Relaxed crystal structures

CuSeO4 (Cmcm), relaxed in r2SCAN:
{"group": "Cmcm", "cell": {"a": 5.543, "b": 7.928, "c": 6.58}, "sites": [["Cu", "4a", 0, 0, 0], ["Se", "4c", 0, 0.3484, 0.25], ["O", "8f", 0, 0.2378, 0.0385], ["O", "8g", 0.2431, 0.4708, 0.25]]}

CuSO4 (Cmcm), relaxed in r2SCAN:
{"group": "Cmcm", "cell": {"a": 5.288, "b": 7.706, "c": 6.524}, "sites": [["Cu", "4a", 0, 0, 0], ["S", "4c", 0, 0.3458, 0.25], ["O", "8f", 0, 0.241, 0.0613], ["O", "8g", 0.2292, 0.4578, 0.25]]}

CuAsO4 (P42/m), relaxed in r2SCAN:
{"group": "P4_2/m", "cell": {"a": 4.179, "c": 8.991}, "sites": [["Cu", "2c", 0, 0.5, 0], ["As", "2e", 0, 0, 0.25], ["O", "8k", 0.2033, 0.2634, 0.1418]]}

CuAsO4 (C2/c), relaxed in r2SCAN:
{"group": "C2/c", "cell": {"a": 5.604, "b": 7.654, "c": 6.789, "beta": 102.59}, "sites": [["Cu", "4a", 0, 0, 0], ["As", "4e", 0, 0.3432, 0.25], ["O", "8f", 0.0001, 0.236, 0.0328], ["O", "8f", 0.2445, 0.4821, 0.2796]]}

CuVO4 (C2/c), relaxed in r2SCAN:
{"group": "C2/c", "cell": {"a": 8.014, "b": 5.687, "c": 7.89, "beta": 94.07}, "sites": [["Cu", "4c", 0.25, 0.25, 0], ["V", "4e", 0, 0.4438, 0.25], ["O", "8f", 0.0456, 0.2695, 0.0815], ["O", "8f", 0.1711, 0.6143, 0.3043]]}

Cu2O2(SO4) (C2/c), relaxed in r2SCAN:
{"group": "C2/c", "cell": {"a": 5.539, "b": 11.951, "c": 8.192, "beta": 120.1}, "sites": [["Cu", "4a", 0, 0, 0], ["Cu", "4c", 0.25, 0.25, 0], ["S", "4e", 0, 0.1784, 0.25], ["O", "8f", 0.2053, 0.1019, -0.0318], ["O", "8f", 0.8332, 0.1076, 0.0791], ["O", "8f", 0.2057, 0.2472, 0.232]]}

Cu2O(AsO4) (C2/m), relaxed in r2SCAN:
{"group": "C2/m", "cell": {"a": 9.203, "b": 6.426, "c": 8.094, "beta": 124.24}, "sites": [["Cu", "4e", 0.25, 0.25, 0], ["Cu", "4i", 0.0594, 0, 0.2168], ["As", "4i", 0.1301, 0.5, 0.3057], ["O", "4i", 0.1688, 0, 0.0421], ["O", "4i", 0.2651, 0.5, 0.2332], ["O", "8j", 0.9905, 0.2886, 0.2027], ["O", "4i", 0.2127, 0.5, 0.5493]]}

CuNi2O4 (P-1), relaxed in r2SCAN:
{"group": "P-1", "cell": {"a": 5, "b": 2.87, "c": 5.129, "alpha": 81.81, "beta": 104.14, "gamma": 88.53}, "sites": [["Ni", "1a", 0, 0, 0], ["Ni", "1e", 0.5, 0.5, 0], ["Cu", "1g", 0, 0.5, 0.5], ["O", "2i", 0.2555, 0.0745, 0.7917], ["O", "2i", 0.1906, 0.4454, 0.2079]]}

LiCuNi2O4 (P-1), relaxed in r2SCAN:
{"group": "P-1", "cell": {"a": 5.002, "b": 2.976, "c": 5.034, "alpha": 84.9, "beta": 106.05, "gamma": 87.34}, "sites": [["Li", "1f", 0.5, 0, 0.5], ["Ni", "1a", 0, 0, 0], ["Ni", "1e", 0.5, 0.5, 0], ["Cu", "1g", 0, 0.5, 0.5], ["O", "2i", 0.2581, 0.0638, 0.7842], ["O", "2i", 0.2264, 0.5124, 0.237]]}

Cu2CoO4 (P-1), relaxed in r2SCANh:
{"group": "P-1", "cell": {"a": 2.846, "b": 5.076, "c": 5.48, "alpha": 110.05, "beta": 93.81, "gamma": 101.19}, "sites": [["Cu", "1a", 0, 0, 0], ["Cu", "1g", 0, 0.5, 0.5], ["Co", "1e", 0.5, 0.5, 0], ["O", "2i", 0.106, 0.7523, 0.164], ["O", "2i", 0.3983, 0.3265, 0.2542]]}

Cu2CoO4 (P-1), relaxed in r2SCAN:
{"group": "P-1", "cell": {"a": 5.121, "b": 2.841, "c": 5.34, "alpha": 92.73, "beta": 108, "gamma": 100.93}, "sites": [["Co", "1a", 0, 0, 0], ["Cu", "1e", 0.5, 0.5, 0], ["Cu", "1g", 0, 0.5, 0.5], ["O", "2i", 0.1804, 0.0962, 0.7405], ["O", "2i", 0.2392, 0.594, 0.1676]]}
